Relaxed structures: Fm-3m ZrO2(111) on Imma Zn2SnO4(101) [spinel (111)]

6 cells of ZrO2(111) on 2 of Zn2SnO4(101), with [1-21] along [1-1-1]; the film is strained by +0.2% and −2.3% in the plane and +1.3% along its normal. The learned potential PET-MAD placed the film on the substrate, for up to three pairs of terminations. DFT then relaxed up to 6 Å on each side of the interface, with the rest of the substrate held and the rest of the film rigid, and the same atoms of each slab alone.

The strained slab of Fm-3m ZrO2(111) alone (84 O and 42 Zr atoms), relaxed in r2SCAN+rVV10:
126
Lattice="-2.939 5.3651 0 -9.2958 -5.3651 0 0 0 33.6" pbc="T T F"
O -9.115 -3.49 7.102
O -6.017 -1.702 7.102
O -2.919 0.085 7.101
O -9.042 0.165 7.154
O -5.943 1.954 7.154
O -2.845 3.742 7.154
Zr -11.068 0.177 7.928
Zr -7.969 1.966 7.928
Zr -4.871 3.754 7.927
Zr -8.004 -1.602 7.955
Zr -4.905 0.186 7.955
Zr -1.806 1.975 7.956
O -7.097 -3.404 8.716
O -10.059 -1.676 8.674
O -3.999 -1.617 8.717
O -6.96 0.113 8.674
O -0.9 0.173 8.716
O -3.862 1.901 8.673
O -8.036 -1.58 10.131
O -11.039 0.154 10.086
O -4.937 0.209 10.131
O -7.94 1.942 10.087
O -1.839 1.998 10.131
O -4.841 3.73 10.086
Zr -7.048 -3.403 10.869
Zr -10.071 -1.61 10.867
Zr -3.95 -1.615 10.869
Zr -6.973 0.179 10.866
Zr -0.851 0.174 10.868
Zr -3.874 1.967 10.866
O -9.081 -3.416 11.607
O -5.983 -1.627 11.607
O -9.02 0.191 11.631
O -2.884 0.161 11.607
O -5.922 1.979 11.631
O -2.823 3.768 11.631
O -7.033 -3.368 13.094
O -10.052 -1.579 13.094
O -3.934 -1.579 13.094
O -6.953 0.209 13.094
O -0.836 0.209 13.094
O -3.854 1.998 13.094
Zr -9.076 -3.374 13.845
Zr -5.978 -1.586 13.845
Zr -8.997 0.203 13.845
Zr -2.879 0.203 13.845
Zr -5.898 1.991 13.845
Zr -2.8 3.78 13.845
O -8.02 -1.592 14.596
O -11.039 0.197 14.596
O -4.922 0.197 14.596
O -7.94 1.985 14.596
O -1.823 1.985 14.596
O -4.842 3.774 14.596
O -9.072 -3.368 16.066
O -5.973 -1.579 16.066
O -8.992 0.209 16.066
O -2.875 0.209 16.066
O -5.894 1.998 16.066
O -2.795 3.786 16.066
Zr -8.017 -1.586 16.817
Zr -11.036 0.203 16.817
Zr -4.918 0.203 16.817
Zr -7.937 1.991 16.817
Zr -1.82 1.991 16.817
Zr -4.839 3.78 16.817
O -7.041 -3.38 17.568
O -10.059 -1.592 17.568
O -3.942 -1.591 17.568
O -6.961 0.197 17.568
O -0.843 0.197 17.568
O -3.862 1.985 17.568
O -8.013 -1.579 19.038
O -11.031 0.209 19.038
O -4.914 0.209 19.038
O -7.933 1.998 19.038
O -1.815 1.998 19.038
O -4.834 3.786 19.038
Zr -7.037 -3.374 19.79
Zr -10.056 -1.586 19.79
Zr -3.939 -1.586 19.79
Zr -6.958 0.203 19.79
Zr -0.84 0.203 19.79
Zr -3.859 1.991 19.79
O -9.08 -3.38 20.54
O -5.981 -1.592 20.54
O -9 0.197 20.54
O -2.882 0.197 20.54
O -5.901 1.985 20.54
O -2.803 3.774 20.54
O -7.024 -3.348 22.007
O -10.043 -1.56 22.007
O -3.926 -1.56 22.007
O -6.944 0.228 22.007
O -0.827 0.228 22.007
O -3.846 2.017 22.007
Zr -9.067 -3.346 22.755
Zr -5.968 -1.557 22.755
Zr -8.987 0.231 22.755
Zr -2.869 0.231 22.755
Zr -5.888 2.019 22.755
Zr -2.79 3.808 22.755
O -8.007 -1.564 23.515
O -11.026 0.224 23.515
O -4.908 0.224 23.515
O -7.927 2.012 23.515
O -1.81 2.012 23.515
O -4.829 3.801 23.515
O -9.045 -3.315 24.929
O -5.947 -1.527 24.929
O -8.966 0.262 24.929
O -2.848 0.262 24.929
O -5.867 2.05 24.929
O -2.768 3.838 24.929
Zr -8.014 -1.575 25.685
Zr -11.033 0.214 25.685
Zr -4.916 0.214 25.685
Zr -7.934 2.002 25.685
Zr -1.817 2.002 25.685
Zr -4.836 3.79 25.685
O -6.997 -3.299 26.507
O -10.016 -1.511 26.507
O -3.898 -1.511 26.507
O -6.917 0.278 26.507
O -0.8 0.278 26.507
O -3.818 2.066 26.507
